Relaxed structures from a DFT study of the reaction PH3(g) → PH2* + H* (dissociative adsorption; PH2 goes to the Si atom and H to the Ge atom) at the two atoms of one dimer (bare Si and bare Ge) on clean Si0.75Ge0.25(001)-2×1, strained to the lattice of Si (−1.0%)

They can include metastable forms and reference structures, such as a clean host or a free molecule. Learned potentials proposed many of the starting structures, and made any amorphous part.

A slab (Ge28H35PSi84), relaxed in r2SCAN+rVV10 with the first 64 atoms held:
148
Lattice="15.3748 0 0 0 15.3748 0 0 0 25" pbc="T T F"
H 1.922 0.796 6.033
H 5.766 0.796 6.033
H 9.609 0.796 6.033
H 13.453 0.758 6
H 1.922 3.047 6.033
H 5.766 3.047 6.033
H 9.609 3.047 6.033
H 13.453 3.085 6
H 1.922 4.64 6.033
H 5.766 4.64 6.033
H 9.609 4.602 6
H 13.453 4.602 6
H 1.922 6.891 6.033
H 5.766 6.891 6.033
H 9.609 6.929 6
H 13.453 6.929 6
H 1.922 8.446 6
H 5.766 8.483 6.033
H 9.609 8.483 6.033
H 13.453 8.483 6.033
H 5.766 10.735 6.033
H 9.609 10.735 6.033
H 13.453 10.735 6.033
H 1.922 10.773 6
H 1.922 12.327 6.033
H 5.766 12.327 6.033
H 9.609 12.327 6.033
H 13.453 12.327 6.033
H 1.922 14.579 6.033
H 5.766 14.579 6.033
H 9.609 14.579 6.033
H 13.453 14.579 6.033
Si 1.922 1.922 7.009
Si 5.766 1.922 7.009
Si 9.609 1.922 7.009
Ge 13.453 1.922 7.009
Si 1.922 5.766 7.009
Si 5.766 5.766 7.009
Ge 9.609 5.766 7.009
Ge 13.453 5.766 7.009
Ge 1.922 9.609 7.009
Si 5.766 9.609 7.009
Si 9.609 9.609 7.009
Si 13.453 9.609 7.009
Si 1.922 13.453 7.009
Si 5.766 13.453 7.009
Si 9.609 13.453 7.009
Si 13.453 13.453 7.009
Si 0 1.922 8.391
Ge 3.844 1.922 8.391
Si 7.687 1.922 8.391
Si 11.531 1.922 8.391
Ge 0 5.766 8.391
Si 3.844 5.766 8.391
Si 7.687 5.766 8.391
Si 11.531 5.766 8.391
Si 0 9.609 8.391
Si 3.844 9.609 8.391
Si 7.687 9.609 8.391
Si 11.531 9.609 8.391
Ge 0 13.453 8.391
Ge 3.844 13.453 8.391
Si 7.687 13.453 8.391
Si 11.531 13.453 8.391
Si 7.608 3.848 9.741
Si 11.561 3.842 9.738
Si 3.895 7.691 9.748
Si 7.658 11.528 9.743
Si 11.536 11.531 9.738
Si 7.675 0.001 9.761
Ge 11.584 0 9.796
Si 15.356 0.025 9.775
Si 15.319 3.817 9.776
Si 3.84 3.867 9.771
Si 0.019 7.714 9.765
Ge 7.672 7.684 9.794
Ge 11.581 7.687 9.781
Si 3.841 11.509 9.763
Si 15.344 11.506 9.766
Ge 3.907 15.372 9.841
Si 1.963 7.696 11.041
Si 9.598 11.517 11.03
Si 1.908 0.009 11.079
Si 1.886 3.84 11.056
Ge 9.581 3.841 11.051
Si 9.641 7.679 11.114
Si 1.901 11.531 11.056
Si 9.599 15.372 11.083
Si 13.421 3.812 11.207
Si 5.727 3.85 11.189
Si 5.751 7.691 11.219
Ge 13.429 11.528 11.232
Ge 5.747 11.557 11.225
Si 13.507 0.007 11.252
Ge 13.527 7.713 11.269
Si 5.84 15.356 11.261
Si 1.905 1.924 12.4
Si 9.592 1.905 12.43
Si 1.906 5.772 12.375
Si 9.628 5.763 12.436
Si 1.919 9.61 12.393
Si 9.631 9.62 12.393
Si 9.588 13.43 12.369
Si 1.919 13.46 12.391
Si 13.403 1.92 12.637
Si 13.493 13.474 12.649
Ge 5.729 1.938 12.653
Ge 13.454 5.718 12.692
Ge 5.733 5.765 12.652
Ge 5.776 9.589 12.694
Si 13.448 9.629 12.719
Si 5.785 13.474 12.689
Si 3.693 1.828 13.943
Si 11.417 1.825 13.932
Si 3.694 5.872 13.931
Si 3.715 9.465 13.943
Si 0.109 9.727 13.943
Si 7.858 9.722 13.915
Si 0.106 13.335 13.929
Si 7.81 13.334 13.932
Si 3.745 13.598 13.907
Ge 11.452 13.556 13.935
Ge 0.041 2.024 13.964
Ge 7.76 2.044 14.034
Si 0.135 5.655 13.954
Ge 7.808 5.693 13.975
Si 11.42 5.865 13.981
Si 11.425 9.489 13.956
Si 10.567 3.846 14.708
Si 2.821 3.852 14.672
Si 0.985 7.695 14.688
Ge 2.87 11.541 14.73
Si 10.527 11.504 14.673
Si 0.976 15.35 14.7
Si 8.694 15.359 14.685
Si 8.556 7.743 14.959
Si 10.911 0.027 15.417
Si 3.21 7.671 15.41
Si 0.574 11.536 15.425
Si 8.306 11.527 15.4
Ge 3.263 0.005 15.534
Si 0.621 3.872 15.452
Ge 8.315 3.875 15.648
Ge 10.976 7.694 15.586
H 5.993 7.839 16.809
P 7.401 7.786 16.933
H 7.58 6.665 17.765
H 7.665 8.856 17.809

A slab (Ge28H35PSi84), relaxed in r2SCAN+rVV10 with the first 64 atoms held:
148
Lattice="15.3748 0 0 0 15.3748 0 0 0 25" pbc="T T F"
H 1.922 0.796 6.033
H 5.766 0.796 6.033
H 9.609 0.796 6.033
H 13.453 0.758 6
H 1.922 3.047 6.033
H 5.766 3.047 6.033
H 9.609 3.047 6.033
H 13.453 3.085 6
H 1.922 4.64 6.033
H 5.766 4.64 6.033
H 9.609 4.602 6
H 13.453 4.602 6
H 1.922 6.891 6.033
H 5.766 6.891 6.033
H 9.609 6.929 6
H 13.453 6.929 6
H 1.922 8.446 6
H 5.766 8.483 6.033
H 9.609 8.483 6.033
H 13.453 8.483 6.033
H 5.766 10.735 6.033
H 9.609 10.735 6.033
H 13.453 10.735 6.033
H 1.922 10.773 6
H 1.922 12.327 6.033
H 5.766 12.327 6.033
H 9.609 12.327 6.033
H 13.453 12.327 6.033
H 1.922 14.579 6.033
H 5.766 14.579 6.033
H 9.609 14.579 6.033
H 13.453 14.579 6.033
Si 1.922 1.922 7.009
Si 5.766 1.922 7.009
Si 9.609 1.922 7.009
Ge 13.453 1.922 7.009
Si 1.922 5.766 7.009
Si 5.766 5.766 7.009
Ge 9.609 5.766 7.009
Ge 13.453 5.766 7.009
Ge 1.922 9.609 7.009
Si 5.766 9.609 7.009
Si 9.609 9.609 7.009
Si 13.453 9.609 7.009
Si 1.922 13.453 7.009
Si 5.766 13.453 7.009
Si 9.609 13.453 7.009
Si 13.453 13.453 7.009
Si 0 1.922 8.391
Ge 3.844 1.922 8.391
Si 7.687 1.922 8.391
Si 11.531 1.922 8.391
Ge 0 5.766 8.391
Si 3.844 5.766 8.391
Si 7.687 5.766 8.391
Si 11.531 5.766 8.391
Si 0 9.609 8.391
Si 3.844 9.609 8.391
Si 7.687 9.609 8.391
Si 11.531 9.609 8.391
Ge 0 13.453 8.391
Ge 3.844 13.453 8.391
Si 7.687 13.453 8.391
Si 11.531 13.453 8.391
Si 7.609 3.848 9.74
Si 11.562 3.842 9.738
Si 3.895 7.691 9.747
Si 7.659 11.528 9.743
Si 11.535 11.531 9.738
Si 7.675 0.001 9.761
Ge 11.584 0 9.796
Si 15.356 0.025 9.775
Si 15.32 3.817 9.777
Si 3.84 3.867 9.771
Si 0.019 7.714 9.765
Ge 7.673 7.684 9.794
Ge 11.581 7.687 9.781
Si 3.841 11.509 9.764
Si 15.344 11.506 9.767
Ge 3.908 15.372 9.841
Si 1.963 7.696 11.041
Si 9.598 11.517 11.031
Si 1.908 0.01 11.078
Si 1.887 3.839 11.056
Ge 9.581 3.841 11.052
Si 9.641 7.679 11.114
Si 1.901 11.531 11.056
Si 9.599 15.372 11.084
Si 5.727 3.85 11.189
Si 13.421 3.812 11.208
Si 5.751 7.691 11.219
Ge 13.429 11.528 11.232
Ge 5.747 11.556 11.224
Si 13.506 0.008 11.253
Ge 13.527 7.713 11.269
Si 5.84 15.356 11.261
Si 1.906 1.924 12.401
Si 9.593 1.905 12.431
Si 1.907 5.771 12.375
Si 9.629 5.764 12.435
Si 1.92 9.609 12.393
Si 9.631 9.621 12.393
Si 9.588 13.43 12.369
Si 1.92 13.461 12.39
Si 13.403 1.92 12.638
Si 13.492 13.475 12.648
Ge 5.73 1.937 12.653
Ge 13.453 5.719 12.694
Ge 5.734 5.764 12.65
Ge 5.777 9.589 12.694
Si 13.447 9.628 12.719
Si 5.786 13.474 12.688
Si 3.695 1.827 13.943
Si 11.417 1.825 13.934
Si 3.696 5.871 13.93
Si 3.716 9.464 13.944
Si 0.108 9.726 13.942
Si 7.858 9.722 13.916
Si 0.106 13.339 13.928
Si 7.81 13.334 13.932
Si 3.746 13.597 13.906
Ge 11.452 13.556 13.936
Ge 0.042 2.025 13.966
Ge 7.76 2.045 14.034
Si 0.136 5.655 13.954
Ge 7.808 5.694 13.972
Si 11.42 5.864 13.982
Si 11.425 9.488 13.957
Si 10.564 3.846 14.708
Si 2.824 3.851 14.673
Si 0.986 7.696 14.688
Ge 2.87 11.54 14.728
Si 10.529 11.503 14.675
Si 0.978 15.352 14.701
Si 8.692 15.359 14.686
Si 8.555 7.743 14.958
Si 10.909 0.026 15.417
Si 3.212 7.67 15.41
Si 0.573 11.538 15.421
Si 8.307 11.527 15.402
Ge 3.266 0.004 15.534
Si 0.625 3.873 15.452
Ge 8.312 3.877 15.647
Ge 10.976 7.693 15.587
H 5.977 7.779 16.777
P 7.384 7.762 16.922
H 7.585 6.646 17.756
H 7.608 8.837 17.802
